Relaxed point defects in B12Si2Mg (Pbam)

Each is one defect in a periodic cell, named by the atoms that it adds and removes. Nearby atoms may have rearranged, and its site needn't be the most stable one. Unless it was free, the lattice is the bulk crystal's, which may come from another functional.

Si in place of one Mg atom (B96Mg7Si17, charge +1, atomic moments summing to 0.7 μB), loosely relaxed in r2SCAN:
120
Lattice="0 8.4234 -6.0916 0 8.4234 6.0916 11.0037 0 0" pbc="T T T"
B 10.569 7.06 -5.101
B 0.867 8.175 -4.636
B 10.136 8.706 -4.64
B 6.363 8.16 -4.447
B 4.631 8.713 -4.434
B 10.536 5.635 -4.006
B 5.044 7.024 -3.989
B 5.955 9.843 -3.967
B 0.447 11.208 -3.976
B 9.306 4.684 -3.06
B 1.107 5.536 -3.067
Si 1.852 7.463 -3.05
Si 7.351 5.193 -3.041
B 6.624 7.126 -3.043
B 3.818 7.956 -3.038
B 7.177 8.897 -3.036
Si 9.139 9.393 -3.043
B 4.367 9.734 -3.03
B 9.86 11.331 -3.036
Si 3.63 11.664 -3.046
B 1.666 12.15 -3.036
B 10.515 5.632 -2.107
B 5.049 7.013 -2.102
B 5.944 9.836 -2.09
B 0.421 11.215 -2.109
B 10.096 3.938 -1.658
B 0.802 4.49 -1.685
B 6.362 8.152 -1.637
B 4.633 8.694 -1.628
B 10.123 12.368 -1.637
B 0.856 12.909 -1.638
B 0.859 8.131 -1.453
B 10.117 8.664 -1.457
B 4.664 3.947 -1.41
B 6.391 4.479 -1.439
B 4.616 12.372 -1.443
B 6.358 12.896 -1.433
Si 2.17 2.922 -1.178
B 5.953 2.827 -0.986
B 5.088 5.595 -0.985
B 10.556 7.018 -0.994
B 0.406 9.78 -1.006
B 5.912 11.255 -0.987
B 5.064 14.018 -0.985
B 0.461 1.399 -0.942
Mg 1.917 11.287 -0.184
Mg 3.524 7.043 -0.06
Mg 9.095 13.983 -0.068
B 1.664 0.486 0.028
Si 3.664 1.118 0.012
B 9.943 1.265 0.011
Si 9.234 3.168 0.001
B 7.191 3.755 0.016
B 3.877 4.655 0.03
B 6.587 5.462 0.015
B 1.062 7.133 -0.016
Si 7.278 7.373 0.002
B 9.334 7.942 0.004
B 1.656 8.873 -0.01
Si 3.711 9.455 0.016
B 9.918 9.648 -0.005
Mg 7.399 9.762 0.009
B 4.403 11.387 0.012
Si 9.204 11.579 -0.008
B 7.15 12.163 0.015
B 3.819 13.11 0.009
Si 1.781 13.7 -0.004
B 6.57 13.879 0.013
Mg 3.581 15.55 -0.024
B 1.073 15.618 0.004
Si 7.29 15.79 0.007
B 9.348 16.396 -0.004
Mg 7.437 1.346 0.057
B 4.495 2.97 0.05
Si 1.812 5.075 0.059
Mg 9.055 5.557 0.191
B 0.451 1.423 1.013
B 5.97 2.846 1.033
B 5.083 5.603 1.013
B 10.588 7.031 1.004
B 0.426 9.793 0.973
B 5.911 11.256 1.022
B 5.065 14.031 1.007
B 0.883 8.142 1.443
B 4.626 12.394 1.442
B 4.654 3.949 1.474
B 6.391 4.492 1.474
B 10.134 8.675 1.45
B 6.357 12.902 1.47
B 6.363 8.15 1.649
B 4.631 8.685 1.65
B 10.116 12.373 1.615
B 0.844 12.92 1.604
B 10.147 3.931 1.655
B 0.853 4.455 1.666
B 0.419 11.219 2.043
B 10.567 5.618 2.125
B 5.049 7.012 2.114
B 5.949 9.832 2.118
Si 1.86 7.453 3.049
Si 9.14 9.379 3.039
B 9.821 11.328 3
B 1.623 12.177 2.991
B 9.321 4.692 3.055
Si 7.36 5.194 3.071
B 1.127 5.513 3.055
B 6.624 7.127 3.063
B 3.823 7.946 3.062
B 7.176 8.892 3.056
B 4.387 9.695 3.057
Si 3.665 11.608 3.073
B 0.357 11.231 3.896
B 10.557 5.634 3.993
B 5.049 7.017 4.005
B 5.958 9.835 4.009
B 6.366 8.156 4.469
B 4.629 8.705 4.481
B 0.886 8.181 4.644
B 10.143 8.715 4.635
B 10.586 7.068 5.084

Si in place of one Mg atom (B96Mg7Si17, charge -1, atomic moments summing to 0.5 μB), loosely relaxed in r2SCAN:
120
Lattice="0 8.4234 -6.0916 0 8.4234 6.0916 11.0037 0 0" pbc="T T T"
B 10.55 7.061 -5.103
B 0.854 8.174 -4.638
B 10.122 8.701 -4.639
B 6.366 8.151 -4.44
B 4.633 8.696 -4.449
B 10.513 5.64 -4.015
B 5.052 7.014 -3.979
B 5.96 9.831 -3.972
B 0.443 11.216 -3.979
B 9.298 4.702 -3.063
B 1.095 5.536 -3.074
Si 3.634 11.662 -3.05
B 1.667 12.16 -3.051
Si 7.347 5.19 -3.044
B 6.624 7.12 -3.036
Si 1.849 7.463 -3.05
B 3.823 7.949 -3.038
B 7.178 8.89 -3.032
Si 9.138 9.4 -3.042
B 4.375 9.725 -3.038
B 9.865 11.34 -3.037
B 10.524 5.643 -2.126
B 5.051 7.007 -2.089
B 5.945 9.831 -2.091
B 0.43 11.229 -2.106
B 10.102 3.95 -1.663
B 0.811 4.511 -1.678
B 6.365 8.148 -1.628
B 4.63 8.69 -1.629
B 10.125 12.375 -1.639
B 0.863 12.917 -1.646
B 10.125 8.678 -1.457
B 4.667 3.936 -1.415
B 6.4 4.479 -1.437
B 0.868 8.152 -1.447
B 4.608 12.366 -1.442
B 6.361 12.9 -1.443
B 0.426 1.398 -0.96
Si 2.135 2.755 -1.018
B 5.969 2.831 -0.98
B 5.097 5.59 -0.971
B 10.582 7.036 -0.995
B 0.407 9.801 -1.001
B 5.91 11.256 -0.99
B 5.063 14.015 -0.989
Mg 1.913 11.296 -0.102
B 1.657 0.481 0.026
Si 3.676 1.117 0.013
Mg 7.433 1.349 0.034
B 9.931 1.26 0.01
B 4.513 2.951 0.046
Si 9.233 3.164 0
B 7.207 3.761 0.014
B 3.884 4.648 0.023
Si 1.819 5.004 0.004
B 6.607 5.456 0.016
Mg 3.479 7.002 -0.02
B 1.095 7.143 -0.004
Si 7.29 7.37 0.007
B 9.342 7.951 0
B 1.648 8.894 -0.004
Si 3.71 9.443 0.014
B 9.913 9.659 -0.008
Mg 7.394 9.764 0.014
B 4.414 11.389 0.017
Si 9.197 11.585 -0.013
B 7.147 12.167 0.008
B 3.827 13.108 0.012
Si 1.781 13.71 -0.005
B 6.564 13.875 0.009
Mg 9.088 13.983 -0.046
B 1.064 15.621 0.005
Mg 3.595 15.56 0.014
Si 7.285 15.786 0.008
B 9.336 16.391 -0.002
Mg 9.103 5.557 0.067
B 0.439 1.423 1.015
B 5.983 2.844 1.027
B 5.094 5.598 1.003
B 10.595 7.041 0.993
B 0.409 9.812 0.977
B 5.912 11.26 1.017
B 5.065 14.019 1.011
B 0.875 8.163 1.444
B 10.13 8.686 1.448
B 4.66 3.944 1.47
B 6.401 4.489 1.469
B 4.616 12.379 1.465
B 6.361 12.902 1.463
B 10.146 3.939 1.648
B 0.853 4.467 1.648
B 4.636 8.689 1.649
B 10.103 12.382 1.61
B 0.833 12.932 1.607
B 6.37 8.147 1.651
B 10.561 5.622 2.111
B 5.054 7.009 2.11
B 5.952 9.83 2.116
B 0.413 11.236 2.055
B 1.12 5.52 3.042
Si 1.856 7.462 3.046
Si 9.137 9.39 3.039
B 9.824 11.343 3.006
B 1.635 12.182 2.997
B 9.323 4.695 3.05
Si 7.363 5.191 3.065
B 6.628 7.122 3.06
B 3.826 7.953 3.057
B 7.178 8.889 3.057
B 4.386 9.717 3.053
Si 3.636 11.635 3.082
B 0.362 11.246 3.901
B 10.553 5.636 3.99
B 5.049 7.017 4
B 5.961 9.834 4.007
B 6.363 8.152 4.466
B 4.63 8.702 4.475
B 0.873 8.178 4.643
B 10.132 8.71 4.635
B 10.574 7.062 5.086

Si in place of one B atom (B95Mg8Si17, charge +1), loosely relaxed in r2SCAN:
120
Lattice="0 8.4234 -6.0916 0 8.4234 6.0916 11.0037 0 0" pbc="T T T"
Si 0.539 9.94 -4.987
B 0.915 8.054 -4.636
B 10.077 8.631 -4.631
B 6.379 8.146 -4.43
B 4.65 8.681 -4.413
B 10.552 5.615 -3.983
B 5.064 7.003 -3.971
B 5.96 9.83 -3.959
B 0.473 11.397 -3.801
B 9.321 4.68 -3.038
Si 7.367 5.183 -3.032
B 1.119 5.511 -3.027
B 6.642 7.115 -3.027
Si 1.882 7.421 -3.017
B 3.837 7.938 -3.022
B 7.186 8.893 -3.025
Si 9.15 9.405 -3.022
B 4.372 9.722 -3.02
B 9.87 11.365 -2.989
Si 3.643 11.672 -3.026
B 1.702 12.256 -2.959
B 10.547 5.624 -2.092
B 5.062 7.003 -2.085
B 5.957 9.83 -2.082
B 0.445 11.277 -2.028
B 10.124 3.932 -1.635
B 0.834 4.481 -1.63
B 6.376 8.144 -1.622
B 4.644 8.686 -1.618
B 10.12 12.4 -1.591
B 0.856 12.957 -1.578
B 4.644 3.934 -1.43
B 6.392 4.474 -1.436
B 0.879 8.155 -1.446
B 10.142 8.684 -1.445
B 4.643 12.364 -1.443
B 6.387 12.892 -1.439
Mg 2.343 2.826 -0.973
B 5.951 2.83 -0.991
B 5.084 5.583 -0.976
B 10.586 7.039 -0.99
B 0.428 9.805 -0.978
B 5.935 11.25 -0.987
B 5.093 14.005 -0.994
B 10.576 15.474 -0.982
B 1.742 0.423 -0.061
Mg 3.613 15.491 -0.058
B 9.887 1.231 -0.024
Mg 7.399 1.335 0.024
B 4.472 2.955 0.033
Si 9.228 3.166 0.028
B 7.177 3.742 0.024
B 3.849 4.659 0.029
B 6.585 5.45 0.019
Mg 9.102 5.562 0.043
Mg 3.556 7.058 -0.005
B 1.086 7.153 0.004
Si 7.289 7.372 0.016
B 9.35 7.952 0.01
B 1.67 8.888 0.006
Si 3.727 9.458 0.02
B 9.931 9.662 0.006
Mg 7.412 9.753 0.012
Mg 1.93 11.294 -0.049
B 4.435 11.387 0.006
Si 9.213 11.58 0.022
B 7.17 12.158 0.016
B 3.851 13.103 0.005
Si 1.799 13.686 0.036
B 6.586 13.871 0.012
Mg 9.08 13.963 -0.002
B 1.094 15.591 -0.013
Si 7.286 15.79 0.012
B 9.334 16.371 -0.001
Si 3.771 1.031 0.056
Si 1.78 5.158 0.059
B 5.946 2.832 1.035
B 5.083 5.59 1.016
B 10.589 7.052 1.015
B 0.432 9.803 0.996
B 5.936 11.253 1.013
B 5.091 14.019 1.012
B 10.578 15.449 0.994
B 4.65 12.381 1.439
B 4.637 3.943 1.476
B 6.383 4.477 1.475
B 0.887 8.159 1.453
B 10.141 8.689 1.457
B 6.387 12.898 1.467
B 10.13 12.364 1.644
B 0.868 12.91 1.65
B 10.15 3.972 1.69
B 0.876 4.55 1.714
B 6.368 8.147 1.653
B 4.636 8.691 1.66
B 10.551 5.66 2.149
B 5.053 7.009 2.117
B 5.958 9.833 2.119
B 0.438 11.223 2.084
Si 1.868 7.469 3.049
Si 9.142 9.388 3.038
B 9.853 11.328 3.034
Si 3.685 11.674 3.003
B 1.663 12.167 3.038
B 9.319 4.715 3.083
Si 7.363 5.19 3.064
B 1.12 5.57 3.107
B 6.635 7.117 3.056
B 3.832 7.952 3.072
B 7.186 8.889 3.053
B 4.387 9.717 3.07
B 0.397 11.217 3.935
B 10.54 5.654 4.029
B 5.065 7.008 3.996
B 5.969 9.832 4.003
B 6.384 8.147 4.461
B 4.663 8.693 4.477
B 0.875 8.158 4.626
B 10.128 8.688 4.63
B 0.433 9.807 5.049

Si in place of one B atom (B95Mg8Si17, charge -1), relaxed in r2SCAN:
120
Lattice="0 8.4234 -6.0916 0 8.4234 6.0916 11.0037 0 0" pbc="T T T"
B 10.591 7.085 -5.037
B 0.925 8.117 -4.667
B 10.134 8.704 -4.643
B 6.371 8.144 -4.442
B 4.638 8.68 -4.423
B 10.567 5.643 -3.957
B 5.056 7.004 -3.98
B 5.957 9.823 -3.969
B 0.409 11.384 -3.74
B 9.328 4.697 -3.029
Si 7.366 5.184 -3.035
B 1.129 5.518 -3.02
B 6.637 7.113 -3.038
Si 1.872 7.446 -3.039
B 3.833 7.938 -3.021
B 7.192 8.886 -3.038
Si 9.161 9.411 -3.038
B 4.372 9.719 -3.024
B 9.839 11.385 -2.951
Si 3.622 11.664 -3.037
B 1.668 12.254 -2.941
B 10.558 5.626 -2.085
B 5.064 6.998 -2.091
B 5.96 9.825 -2.088
B 0.411 11.293 -1.999
B 10.13 3.933 -1.624
B 0.843 4.485 -1.617
B 6.381 8.139 -1.632
B 4.647 8.684 -1.621
B 10.088 12.423 -1.564
B 0.834 12.97 -1.561
B 4.645 3.916 -1.432
B 6.394 4.464 -1.439
B 0.877 8.162 -1.448
B 10.134 8.691 -1.442
B 4.633 12.357 -1.448
B 6.381 12.889 -1.439
B 5.967 2.815 -0.989
B 5.086 5.572 -0.98
B 10.59 7.044 -0.986
B 0.413 9.816 -0.962
B 5.931 11.247 -0.988
B 5.092 13.999 -0.993
Mg 2.277 2.779 -0.863
B 1.767 0.39 -0.15
Mg 3.508 7.028 -0.082
Mg 1.921 11.307 -0.058
Mg 3.579 15.494 -0.133
Si 3.767 1.012 0.024
Mg 7.465 1.335 0.049
B 9.948 1.256 0.011
B 4.47 2.933 0.015
Si 9.255 3.166 0.038
B 7.187 3.737 0.016
B 3.843 4.642 0.025
B 6.589 5.439 0.013
B 1.089 7.155 0.009
Si 7.294 7.362 0.006
B 9.35 7.952 0.014
B 1.658 8.898 0.007
Si 3.719 9.451 0.022
B 9.923 9.667 0.013
Mg 7.422 9.752 0.013
B 4.429 11.383 0.005
Si 9.202 11.597 0.038
B 7.162 12.159 0.02
B 3.842 13.099 0.006
Si 1.782 13.696 0.05
B 6.584 13.871 0.013
B 1.111 15.598 -0.031
Si 7.303 15.793 0.007
B 9.36 16.369 0.026
Si 1.768 5.108 0.083
Mg 9.124 5.547 0.058
Mg 9.117 13.998 0.086
Si 0.775 1.664 1.028
B 5.943 2.819 1.015
B 5.074 5.581 1
B 10.59 7.056 1.021
B 0.424 9.811 0.999
B 5.928 11.25 1.01
B 5.078 14.019 1.005
B 4.636 12.375 1.444
B 4.635 3.93 1.465
B 6.377 4.468 1.466
B 0.887 8.164 1.451
B 10.137 8.693 1.465
B 6.378 12.899 1.465
B 6.367 8.139 1.639
B 10.143 3.97 1.718
B 0.852 4.538 1.748
B 4.632 8.682 1.655
B 10.128 12.379 1.656
B 0.878 12.915 1.66
B 5.05 6.999 2.102
B 5.957 9.821 2.11
B 0.432 11.236 2.086
B 10.544 5.662 2.172
B 6.639 7.107 3.035
Si 1.864 7.453 3.04
B 7.192 8.88 3.036
Si 9.145 9.394 3.047
B 9.85 11.338 3.043
Si 3.673 11.654 3.023
B 9.302 4.718 3.099
Si 7.352 5.183 3.06
B 1.101 5.564 3.12
B 3.837 7.942 3.068
B 4.396 9.704 3.069
B 1.663 12.159 3.055
B 0.401 11.199 3.915
B 10.512 5.663 4.05
B 5.08 6.998 3.983
B 5.982 9.818 3.999
B 6.402 8.131 4.445
B 4.688 8.671 4.474
B 0.849 8.111 4.598
B 10.142 8.71 4.63
B 0.44 9.769 4.976
B 10.536 7.054 5.102

Si in place of one B atom (B95Mg8Si17, charge -3), loosely relaxed in r2SCAN:
120
Lattice="0 8.4234 -6.0916 0 8.4234 6.0916 11.0037 0 0" pbc="T T T"
B 10.557 7.066 -5.04
B 0.849 8.103 -4.674
B 10.136 8.714 -4.687
B 6.363 8.151 -4.459
B 4.631 8.693 -4.449
Si 1.7 9.802 -4.096
B 10.574 5.626 -3.968
B 5.057 7.015 -3.991
B 5.957 9.833 -3.991
B 0.49 11.319 -3.819
Si 1.868 7.427 -3.057
B 7.205 8.892 -3.056
Si 9.181 9.395 -3.08
B 9.334 4.686 -3.047
Si 7.372 5.19 -3.045
B 1.151 5.48 -3.018
B 6.653 7.127 -3.048
B 3.843 7.936 -3.037
B 4.403 9.738 -3.024
B 9.888 11.352 -3.006
Si 3.638 11.663 -3.043
B 1.684 12.289 -2.939
B 10.566 5.604 -2.106
B 5.075 7.009 -2.109
B 5.988 9.825 -2.086
B 0.439 11.294 -2.036
B 10.138 3.918 -1.644
B 0.862 4.445 -1.638
B 6.398 8.15 -1.644
B 4.65 8.702 -1.64
B 10.109 12.41 -1.607
B 0.83 12.973 -1.575
B 4.647 3.94 -1.456
B 0.877 8.155 -1.473
B 10.139 8.69 -1.467
B 4.639 12.377 -1.456
B 6.398 4.473 -1.446
B 6.383 12.905 -1.44
B 5.95 2.827 -0.99
B 5.098 5.585 -1.003
B 10.59 7.037 -1.01
B 0.433 9.812 -0.989
B 5.932 11.259 -0.996
B 5.078 14.016 -0.993
B 1.64 0.472 -0.062
Mg 3.584 7.071 -0.06
Mg 3.539 15.568 -0.119
Si 3.631 1.086 0.034
B 9.923 1.207 -0.019
Mg 7.471 1.327 0
Mg 1.599 2.808 -0.015
B 4.42 2.955 -0.019
Si 9.283 3.114 0.015
B 7.191 3.749 0.008
B 3.857 4.676 -0.009
Si 1.811 5.221 0.01
B 6.595 5.446 0.004
Mg 9.119 5.503 0.009
B 1.082 7.168 -0.013
Si 7.306 7.368 -0.006
B 9.355 7.943 -0.012
B 1.663 8.896 -0.009
Si 3.718 9.475 0.004
B 9.933 9.666 -0.01
Mg 7.427 9.761 -0.002
Mg 1.903 11.322 -0.002
B 4.43 11.401 -0.006
Si 9.21 11.604 0.012
B 7.16 12.171 0.015
B 3.834 13.112 -0.004
Si 1.765 13.712 0.037
B 6.575 13.884 0.011
Mg 9.118 14.007 0.04
B 1.06 15.611 -0.029
Si 7.292 15.789 -0.007
B 9.319 16.343 0
B 5.93 2.826 0.983
B 5.082 5.588 0.993
B 10.581 7.042 0.996
B 0.42 9.797 0.993
B 5.923 11.261 1.002
B 5.066 14.025 0.998
B 4.626 3.94 1.439
B 0.884 8.155 1.437
B 10.133 8.685 1.441
B 4.615 12.374 1.449
B 6.375 4.47 1.45
B 6.368 12.908 1.459
B 6.366 8.146 1.629
B 4.629 8.694 1.643
B 10.134 12.371 1.642
B 10.187 3.925 1.657
B 0.894 4.517 1.704
B 0.876 12.905 1.651
B 10.558 5.631 2.123
B 5.051 7.011 2.094
B 5.951 9.829 2.103
B 0.442 11.221 2.087
B 9.324 4.682 3.046
Si 7.361 5.178 3.045
B 6.629 7.114 3.032
Si 1.85 7.467 3.047
B 7.181 8.888 3.028
Si 9.138 9.385 3.023
B 9.86 11.325 3.025
B 1.667 12.125 3.049
B 1.117 5.563 3.093
B 3.828 7.957 3.057
B 4.389 9.72 3.058
Si 3.643 11.654 3.051
B 0.417 11.165 3.931
B 10.513 5.655 3.995
B 5.063 7.017 3.98
B 5.964 9.825 3.991
B 6.381 8.143 4.44
B 4.66 8.699 4.475
B 0.814 8.123 4.604
B 10.094 8.68 4.605
B 10.499 7.052 5.042
B 0.385 9.752 5.002

Si in place of one B atom (B95Mg8Si17, charge -2, atomic moments summing to 0.5 μB), loosely relaxed in r2SCAN:
120
Lattice="0 8.4234 -6.0916 0 8.4234 6.0916 11.0037 0 0" pbc="T T T"
B 10.535 7.066 -5.054
B 0.837 8.098 -4.691
B 10.14 8.717 -4.686
B 6.367 8.15 -4.456
B 4.639 8.691 -4.447
Si 1.657 9.784 -4.137
B 10.557 5.625 -3.976
B 5.06 7.013 -3.988
B 5.96 9.832 -3.989
B 0.484 11.318 -3.817
Si 1.873 7.427 -3.051
B 7.207 8.891 -3.054
Si 9.18 9.394 -3.076
B 9.327 4.678 -3.043
Si 7.367 5.186 -3.043
B 1.13 5.488 -3.031
B 6.652 7.124 -3.046
B 3.846 7.942 -3.036
B 4.41 9.737 -3.023
B 9.881 11.351 -3.005
Si 3.641 11.664 -3.038
B 1.686 12.283 -2.94
B 10.559 5.609 -2.102
B 5.073 7.01 -2.104
B 5.986 9.827 -2.088
B 0.44 11.295 -2.029
B 10.139 3.92 -1.643
B 0.86 4.457 -1.639
B 6.398 8.149 -1.642
B 4.652 8.701 -1.637
B 10.109 12.405 -1.608
B 0.837 12.973 -1.578
B 4.642 3.943 -1.455
B 0.875 8.156 -1.467
B 10.137 8.69 -1.465
B 4.639 12.378 -1.455
B 6.393 4.472 -1.446
B 6.384 12.904 -1.442
B 5.94 2.828 -0.992
B 5.094 5.585 -1.001
B 10.584 7.038 -1.007
B 0.428 9.812 -0.984
B 5.932 11.26 -0.997
B 5.082 14.016 -0.996
B 1.647 0.459 -0.074
Mg 1.694 2.816 -0.054
Mg 3.558 15.554 -0.122
Si 3.656 1.069 0.031
B 9.915 1.203 -0.02
Mg 7.456 1.328 -0.013
B 4.416 2.957 -0.015
Si 9.276 3.113 0.016
B 7.187 3.746 0.01
B 3.852 4.676 -0.006
Si 1.808 5.232 0.016
B 6.589 5.446 0.006
Mg 9.112 5.505 0.015
Mg 3.597 7.074 -0.029
B 1.081 7.17 -0.012
Si 7.304 7.364 -0.003
B 9.353 7.945 -0.009
B 1.664 8.892 -0.008
Si 3.718 9.478 0.002
B 9.931 9.664 -0.007
Mg 7.416 9.761 0.002
Mg 1.91 11.32 -0.003
B 4.431 11.402 -0.004
Si 9.208 11.597 0.012
B 7.16 12.171 0.014
B 3.836 13.113 -0.002
Si 1.772 13.71 0.032
B 6.575 13.883 0.01
Mg 9.102 14.002 0.021
B 1.074 15.613 -0.03
Si 7.286 15.793 -0.009
B 9.315 16.353 -0.008
B 5.93 2.825 0.987
B 5.082 5.585 0.999
B 10.584 7.041 0.994
B 0.424 9.799 0.992
B 5.922 11.262 1.004
B 5.068 14.025 1.001
B 4.624 3.938 1.444
B 0.883 8.155 1.439
B 10.132 8.685 1.443
B 6.374 4.468 1.454
B 4.618 12.376 1.451
B 6.369 12.907 1.46
B 6.366 8.148 1.63
B 4.629 8.695 1.642
B 10.131 12.368 1.643
B 0.867 12.91 1.649
B 10.178 3.919 1.662
B 0.897 4.51 1.701
B 10.562 5.624 2.115
B 5.051 7.012 2.096
B 5.949 9.832 2.102
B 0.442 11.226 2.086
B 9.325 4.685 3.049
Si 7.361 5.181 3.046
B 6.63 7.117 3.033
Si 1.852 7.465 3.045
B 7.181 8.891 3.029
Si 9.139 9.385 3.026
B 9.864 11.326 3.032
Si 3.643 11.657 3.049
B 1.67 12.143 3.045
B 1.119 5.561 3.092
B 3.826 7.956 3.055
B 4.383 9.722 3.055
B 0.428 11.178 3.938
B 10.522 5.652 4
B 5.062 7.017 3.979
B 5.961 9.829 3.988
B 6.378 8.146 4.439
B 4.657 8.701 4.47
B 0.816 8.129 4.599
B 10.097 8.683 4.614
B 0.402 9.759 5.016
B 10.519 7.049 5.056

B in place of one Mg atom (B97Mg7Si16, charge +1), loosely relaxed in r2SCAN:
120
Lattice="0 8.4234 -6.0916 0 8.4234 6.0916 11.0037 0 0" pbc="T T T"
B 10.598 7.072 -5.094
B 0.478 9.859 -5.035
B 0.899 8.174 -4.628
B 10.14 8.709 -4.617
B 6.376 8.156 -4.47
B 4.641 8.711 -4.48
B 10.572 5.625 -4.004
B 5.064 7.018 -4.007
B 5.974 9.838 -4.005
B 0.462 11.195 -3.912
B 9.326 4.683 -3.076
Si 7.368 5.191 -3.054
B 1.157 5.52 -3.1
B 6.642 7.124 -3.069
B 3.841 7.958 -3.062
B 7.189 8.894 -3.061
B 4.389 9.729 -3.062
Si 3.658 11.652 -3.067
Si 1.879 7.456 -3.048
Si 9.149 9.376 -3.018
B 9.881 11.313 -2.991
B 1.697 12.143 -3.019
B 10.555 5.629 -2.139
B 5.06 7.013 -2.132
B 5.96 9.837 -2.118
B 0.446 11.204 -2.07
B 10.166 3.931 -1.718
B 0.899 4.465 -1.74
B 6.37 8.157 -1.674
B 4.648 8.697 -1.655
B 10.148 12.368 -1.601
B 0.89 12.907 -1.615
B 4.64 3.934 -1.463
B 6.377 4.487 -1.476
B 4.627 12.364 -1.461
B 0.871 8.087 -1.437
B 10.13 8.621 -1.443
B 6.365 12.884 -1.439
B 5.951 2.835 -1.018
B 5.066 5.587 -1.022
B 10.56 6.955 -0.986
B 0.428 9.745 -0.986
B 5.928 11.247 -1.009
B 5.08 14.013 -1.007
B 0.46 1.464 -0.849
B 0.375 3.267 -0.651
Mg 3.509 7.036 -0.153
Si 7.275 7.376 -0.064
Mg 1.96 11.279 -0.144
B 1.702 0.51 0.044
Si 3.668 1.127 0.001
Mg 7.408 1.334 -0.047
B 4.459 2.948 -0.012
Si 9.239 3.218 0.045
B 7.169 3.798 -0.048
B 3.859 4.624 -0.016
Si 1.832 5.017 0.048
B 6.546 5.484 -0.032
B 1.057 7.061 -0.006
B 9.339 7.889 0.004
B 1.674 8.833 -0.006
Si 3.73 9.454 0.002
B 9.931 9.612 0.004
Mg 7.4 9.762 0.013
B 4.435 11.387 -0.006
Si 9.215 11.553 -0.003
B 7.169 12.16 -0.002
B 3.853 13.109 -0.004
Si 1.822 13.716 -0.006
B 6.587 13.873 -0.005
Mg 9.107 13.985 -0.004
Mg 3.646 15.572 -0.009
B 1.103 15.65 0.006
Si 7.296 15.791 -0.009
B 9.351 16.389 0.018
B 9.909 1.261 0.056
B 5.97 2.839 0.978
B 5.056 5.599 0.98
Mg 8.689 5.65 0.979
B 10.589 6.988 0.993
B 0.449 9.757 0.964
B 5.933 11.255 0.998
B 5.087 14.017 0.993
B 4.646 3.938 1.434
B 6.387 4.498 1.428
B 0.887 8.101 1.444
B 4.637 12.37 1.445
B 6.386 12.899 1.447
B 10.153 8.645 1.456
B 6.37 8.146 1.612
B 4.643 8.687 1.631
B 10.135 12.356 1.611
B 0.894 12.904 1.596
B 10.174 3.92 1.711
B 0.87 4.437 1.701
B 0.467 11.208 2.002
B 5.049 7.01 2.083
B 5.959 9.83 2.095
B 10.621 5.61 2.171
B 6.633 7.128 3.027
B 3.841 7.955 3.043
B 7.188 8.892 3.03
Si 9.159 9.373 3.042
B 4.388 9.719 3.038
B 9.874 11.305 2.987
Si 3.671 11.645 3.039
B 1.72 12.152 2.961
B 9.345 4.685 3.099
Si 7.332 5.176 3.092
B 1.162 5.52 3.088
Si 1.882 7.47 3.057
B 0.473 11.205 3.803
B 10.588 5.644 4.024
B 5.062 7.014 3.979
B 5.966 9.833 3.976
B 6.38 8.15 4.44
B 4.637 8.707 4.459
B 0.913 8.234 4.655
B 10.139 8.759 4.676
B 10.607 7.1 5.097
